Relaxed structures from a DFT study of AlH(dmap) adsorbed on Al/Ni-terminated NiAl(110)

They can include metastable forms and reference structures, such as a clean host or a free molecule. Learned potentials proposed many of the starting structures, and made any amorphous part.

A slab (Al33C5H13NNi32O), relaxed in rev-vdW-DF2 with the first 32 atoms held:
85
Lattice="9.9787 0 0 -3.3262 9.408 0 0 0 25" pbc="T T F"
Ni 0 0 6
Al 2.495 0 6
Ni 4.989 0 6
Al 7.484 0 6
Al -0.832 2.352 6
Ni 1.663 2.352 6
Al 4.158 2.352 6
Ni 6.652 2.352 6
Ni -1.663 4.704 6
Al 0.832 4.704 6
Ni 3.326 4.704 6
Al 5.821 4.704 6
Al -2.495 7.056 6
Ni 0 7.056 6
Al 2.495 7.056 6
Ni 4.989 7.056 6
Al 0.832 1.176 8.037
Ni 3.326 1.176 8.037
Al 5.821 1.176 8.037
Ni 8.316 1.176 8.037
Ni 0 3.528 8.037
Al 2.495 3.528 8.037
Ni 4.989 3.528 8.037
Al 7.484 3.528 8.037
Al -0.832 5.88 8.037
Ni 1.663 5.88 8.037
Al 4.158 5.88 8.037
Ni 6.653 5.88 8.037
Ni -1.663 8.232 8.037
Al 0.832 8.232 8.037
Ni 3.326 8.232 8.037
Al 5.821 8.232 8.037
Ni 0.008 0.002 10.024
Al 7.494 0.018 10.042
Ni 1.66 2.341 10.019
Al 9.146 2.344 10.047
Al 4.168 2.352 10.032
Ni 6.653 2.357 10.031
Ni -1.658 4.696 10.03
Al -2.486 7.046 10.03
Ni 4.986 7.072 10.024
Al 0.833 4.705 10.075
Ni 3.31 4.71 10.089
Al 5.827 4.703 10.054
Al 2.485 7.032 10.09
Ni 0.03 7.066 10.109
Al -0.83 9.405 10.057
Ni 1.667 9.375 10.073
Ni 3.333 1.217 11.951
Ni 8.337 1.184 11.992
Ni -0.022 3.475 11.97
Ni 5.001 3.503 11.983
Ni 6.704 5.879 11.976
Ni -1.704 8.208 11.956
Ni 3.391 8.226 11.974
Al 5.842 1.169 12.131
Al 2.504 3.468 12.132
Ni 1.678 5.77 12.149
Al -0.835 5.86 12.135
Al 4.274 5.859 12.094
Al 5.837 8.23 12.139
Al 0.843 1.159 12.164
Al 7.489 3.52 12.168
Al 0.718 8.342 12.282
H 1.713 5.566 13.739
Al 2.552 7.161 13.851
O 1.012 8.098 14.241
H 5.117 0.456 15.021
H 2.662 0.659 15.033
H 5.139 7.966 15.309
C 1.172 8.998 15.342
H 4.048 9.362 15.254
C 3.155 0.091 15.835
N 3.122 7.517 15.788
C 4.287 8.445 15.809
H 4.338 5.8 15.986
H -0.819 8.652 16.107
C 1.916 8.171 16.397
H 2.63 5.564 16.452
C 3.478 6.26 16.492
H 3.281 0.751 16.708
H 1.241 7.369 16.735
H 4.547 8.685 16.854
H 2.22 8.776 17.268
H 3.74 6.468 17.544

A slab (Al33C5H13NNi32O), relaxed in rev-vdW-DF2 with the first 32 atoms held:
85
Lattice="9.9787 0 0 -3.3262 9.408 0 0 0 25" pbc="T T F"
Ni 0 0 6
Al 2.495 0 6
Ni 4.989 0 6
Al 7.484 0 6
Al -0.832 2.352 6
Ni 1.663 2.352 6
Al 4.158 2.352 6
Ni 6.652 2.352 6
Ni -1.663 4.704 6
Al 0.832 4.704 6
Ni 3.326 4.704 6
Al 5.821 4.704 6
Al -2.495 7.056 6
Ni 0 7.056 6
Al 2.495 7.056 6
Ni 4.989 7.056 6
Al 0.832 1.176 8.037
Ni 3.326 1.176 8.037
Al 5.821 1.176 8.037
Ni 8.316 1.176 8.037
Ni 0 3.528 8.037
Al 2.495 3.528 8.037
Ni 4.989 3.528 8.037
Al 7.484 3.528 8.037
Al -0.832 5.88 8.037
Ni 1.663 5.88 8.037
Al 4.158 5.88 8.037
Ni 6.653 5.88 8.037
Ni -1.663 8.232 8.037
Al 0.832 8.232 8.037
Ni 3.326 8.232 8.037
Al 5.821 8.232 8.037
Ni 0.005 -0.001 10.029
Ni 1.662 2.345 10.031
Ni 3.325 4.707 10.03
Al 5.825 4.704 10.044
Ni 8.313 4.701 10.028
Ni 0.003 7.049 10.024
Ni 4.982 7.061 10.039
Al -0.825 9.405 10.042
Al 4.165 9.406 10.046
Ni 5.029 0.022 10.071
Ni 6.64 2.329 10.075
Al -0.832 2.353 10.064
Al 4.153 2.356 10.062
Al 0.831 4.696 10.062
Al -2.489 7.05 10.055
Al 2.495 7.053 10.055
Ni 8.309 1.143 11.972
Ni 3.305 1.169 11.966
Ni 0.005 3.524 11.995
Ni 4.986 3.563 11.966
Ni 1.662 5.869 11.983
Ni 6.657 5.864 11.977
Ni -1.644 8.232 11.977
Ni 3.379 8.226 12.012
Al 7.498 3.527 12.143
Al 0.849 8.233 12.078
Al 5.861 8.211 12.13
Al 0.825 1.173 12.168
Al 2.498 3.522 12.164
Al -0.829 5.875 12.151
Al 4.16 5.886 12.167
Al 5.768 1.235 12.353
Al 3.781 8.932 14.217
O 6.063 1.063 14.252
H 0.611 8.309 14.762
H 1.401 6.719 14.881
H 4.122 1.034 14.965
H 4.923 3.364 15.047
H 5.047 8.982 15.212
C 5.141 1.244 15.345
C 1.199 7.654 15.421
N 2.477 8.301 15.793
C 5.201 2.672 15.856
H 6.221 2.92 16.189
H 3.395 6.454 16.234
H 0.602 7.443 16.327
C 5.549 0.225 16.412
H 4.502 2.813 16.695
C 3.197 7.414 16.733
H 6.494 0.554 16.875
H 4.154 7.873 17.008
H 4.78 0.142 17.202
H 2.588 7.23 17.634

A slab (Al33C5H13NNi32O), relaxed in rev-vdW-DF2 with the first 32 atoms held:
85
Lattice="9.9787 0 0 -3.3262 9.408 0 0 0 25" pbc="T T F"
Ni 0 0 6
Al 2.495 0 6
Ni 4.989 0 6
Al 7.484 0 6
Al -0.832 2.352 6
Ni 1.663 2.352 6
Al 4.158 2.352 6
Ni 6.652 2.352 6
Ni -1.663 4.704 6
Al 0.832 4.704 6
Ni 3.326 4.704 6
Al 5.821 4.704 6
Al -2.495 7.056 6
Ni 0 7.056 6
Al 2.495 7.056 6
Ni 4.989 7.056 6
Al 0.832 1.176 8.037
Ni 3.326 1.176 8.037
Al 5.821 1.176 8.037
Ni 8.316 1.176 8.037
Ni 0 3.528 8.037
Al 2.495 3.528 8.037
Ni 4.989 3.528 8.037
Al 7.484 3.528 8.037
Al -0.832 5.88 8.037
Ni 1.663 5.88 8.037
Al 4.158 5.88 8.037
Ni 6.653 5.88 8.037
Ni -1.663 8.232 8.037
Al 0.832 8.232 8.037
Ni 3.326 8.232 8.037
Al 5.821 8.232 8.037
Ni 4.993 0.002 10.035
Ni 9.961 0 10.022
Ni 6.668 2.336 10.036
Al 4.16 2.351 10.043
Ni 3.323 4.712 10.028
Ni 0.01 7.047 10.033
Al -2.49 7.051 10.045
Ni 4.992 7.053 10.035
Al -0.819 2.367 10.082
Ni 1.651 2.363 10.063
Ni -1.645 4.692 10.066
Al 0.823 4.688 10.101
Al 5.82 4.705 10.055
Al 2.503 7.065 10.056
Al -0.825 9.4 10.051
Al 4.156 9.403 10.071
Ni 3.347 1.181 11.975
Ni 8.342 1.182 12.041
Ni 4.965 3.518 11.974
Ni 1.696 5.921 11.971
Ni 6.657 5.901 11.98
Ni -1.653 8.2 11.98
Ni 3.328 8.228 12.004
Al 0.874 1.103 12.061
Al 2.517 3.536 12.128
Al 7.41 3.554 12.097
Al -0.827 5.89 12.149
Al 5.835 1.176 12.179
Ni 0.005 3.506 12.228
Al 4.168 5.879 12.173
Al 0.836 8.237 12.169
Al 5.824 8.235 12.159
H 0.195 3.674 13.776
Al 9.05 2.213 14.053
H 2.005 0.809 14.784
O 7.852 2.693 15.247
H 6.77 8.832 15.195
H 2.015 2.514 15.307
C 1.673 1.504 15.569
N 0.195 1.487 15.661
H 8.622 0.061 15.975
C 9.719 0.106 15.97
H 2.117 1.202 16.533
H 0.259 3.4 16.509
C 8.206 2.664 16.609
C -0.255 2.446 16.713
H -1.693 4.814 16.82
H -3.197 9.2 16.955
H 7.683 1.817 17.104
H 6.707 4.09 17.215
C 7.793 3.956 17.303
H 0.054 2.084 17.71
H 8.061 3.942 18.372

A slab (Al33C5H13NNi32O), relaxed in rev-vdW-DF2 with the first 32 atoms held:
85
Lattice="9.9787 0 0 -3.3262 9.408 0 0 0 25" pbc="T T F"
Ni 0 0 6
Al 2.495 0 6
Ni 4.989 0 6
Al 7.484 0 6
Al -0.832 2.352 6
Ni 1.663 2.352 6
Al 4.158 2.352 6
Ni 6.652 2.352 6
Ni -1.663 4.704 6
Al 0.832 4.704 6
Ni 3.326 4.704 6
Al 5.821 4.704 6
Al -2.495 7.056 6
Ni 0 7.056 6
Al 2.495 7.056 6
Ni 4.989 7.056 6
Al 0.832 1.176 8.037
Ni 3.326 1.176 8.037
Al 5.821 1.176 8.037
Ni 8.316 1.176 8.037
Ni 0 3.528 8.037
Al 2.495 3.528 8.037
Ni 4.989 3.528 8.037
Al 7.484 3.528 8.037
Al -0.832 5.88 8.037
Ni 1.663 5.88 8.037
Al 4.158 5.88 8.037
Ni 6.653 5.88 8.037
Ni -1.663 8.232 8.037
Al 0.832 8.232 8.037
Ni 3.326 8.232 8.037
Al 5.821 8.232 8.037
Ni 4.987 0.005 10.032
Al -0.826 2.346 10.041
Al 4.164 2.349 10.046
Ni 6.654 2.35 10.032
Ni 8.313 4.697 10.03
Ni -0.001 7.061 10.029
Al 2.501 7.056 10.043
Ni 4.989 7.05 10.032
Ni -3.323 9.401 10.022
Al 2.497 0 10.059
Ni 1.7 2.373 10.079
Al 0.826 4.708 10.061
Ni 3.316 4.683 10.069
Al 5.82 4.703 10.067
Al 7.485 7.049 10.063
Al 4.166 9.401 10.056
Ni 3.392 1.173 12.018
Ni 8.335 1.175 11.98
Ni -0.028 3.518 11.958
Ni 4.978 3.485 11.979
Ni 1.664 5.917 11.962
Ni 6.659 5.876 11.995
Ni -1.66 8.222 11.985
Ni 3.338 8.212 11.977
Al 5.864 1.147 12.132
Al 0.847 1.167 12.088
Al 7.476 3.525 12.166
Al -0.826 5.873 12.16
Al 4.173 5.872 12.151
Al 0.841 8.237 12.155
Al 5.829 8.227 12.157
Al 2.445 3.583 12.328
Al 3.822 1.955 14.221
O 2.642 3.397 14.238
H 0.637 3.713 14.595
H -1.54 8.919 14.668
H 0.688 1.47 14.843
H 5.11 2.055 15.18
C 1.54 3.414 15.168
C 1.294 1.965 15.621
C -1.072 9.133 15.639
N 2.552 1.174 15.749
H -0.132 8.566 15.701
H 1.811 5.456 15.759
C 1.789 4.466 16.238
H -1.743 8.815 16.457
H 0.719 1.925 16.565
H 2.749 4.325 16.753
H 0.979 4.456 16.984
H 4.112 0.809 17.128
C 3.203 1.418 17.06
H 3.492 2.469 17.155
H 2.51 1.148 17.877

A slab (Al33C5H13NNi32O), relaxed in rev-vdW-DF2 with the first 32 atoms held:
85
Lattice="9.9787 0 0 -3.3262 9.408 0 0 0 25" pbc="T T F"
Ni 0 0 6
Al 2.495 0 6
Ni 4.989 0 6
Al 7.484 0 6
Al -0.832 2.352 6
Ni 1.663 2.352 6
Al 4.158 2.352 6
Ni 6.652 2.352 6
Ni -1.663 4.704 6
Al 0.832 4.704 6
Ni 3.326 4.704 6
Al 5.821 4.704 6
Al -2.495 7.056 6
Ni 0 7.056 6
Al 2.495 7.056 6
Ni 4.989 7.056 6
Al 0.832 1.176 8.037
Ni 3.326 1.176 8.037
Al 5.821 1.176 8.037
Ni 8.316 1.176 8.037
Ni 0 3.528 8.037
Al 2.495 3.528 8.037
Ni 4.989 3.528 8.037
Al 7.484 3.528 8.037
Al -0.832 5.88 8.037
Ni 1.663 5.88 8.037
Al 4.158 5.88 8.037
Ni 6.653 5.88 8.037
Ni -1.663 8.232 8.037
Al 0.832 8.232 8.037
Ni 3.326 8.232 8.037
Al 5.821 8.232 8.037
Al 2.494 0.009 10.032
Al -0.818 2.372 10.04
Ni 1.668 2.353 10.032
Ni 6.668 2.359 10.036
Al 0.821 4.697 10.045
Ni 3.314 4.7 10.029
Al 5.807 4.71 10.032
Ni 8.308 4.716 10.03
Ni -0.008 7.047 10.018
Al 4.154 2.353 10.054
Al 2.494 7.053 10.067
Ni 4.985 7.093 10.107
Al 7.479 7.059 10.059
Ni 1.68 9.393 10.083
Al 4.145 9.401 10.084
Ni 6.626 9.405 10.084
Ni -1.623 8.256 11.95
Ni 3.296 1.176 11.987
Ni 8.293 1.259 11.976
Ni -0.002 3.552 11.992
Ni 4.97 3.57 11.977
Ni 1.614 5.835 11.963
Ni 6.641 5.837 11.965
Al 0.816 1.195 12.147
Al 5.756 1.266 12.099
Al 4.14 5.862 12.12
Al 0.787 8.223 12.126
Ni 3.25 8.206 12.111
Al 2.484 3.528 12.169
Al 7.474 3.55 12.164
Al -0.852 5.89 12.168
Al 5.954 8.152 12.286
H 3.174 8.028 13.66
Al 7.558 0.128 13.839
O 5.727 8.531 14.235
H 7.141 6.385 15.086
H 4.746 6.982 15.218
C 5.519 7.754 15.42
H 5.092 0.064 15.606
N 7.196 0.169 15.86
H 6.381 2.121 15.9
C 6.804 7.084 15.866
H 2.561 7.902 15.867
H -2.385 7.835 16.018
H 8.155 2.051 16.061
C 2.555 8.956 16.171
C 7.214 1.569 16.357
C 5 8.773 16.443
H 9.148 0.063 16.663
H 6.649 6.522 16.801
H 2.352 9.035 17.253
H 4.672 8.298 17.383
H 7.113 1.587 17.456
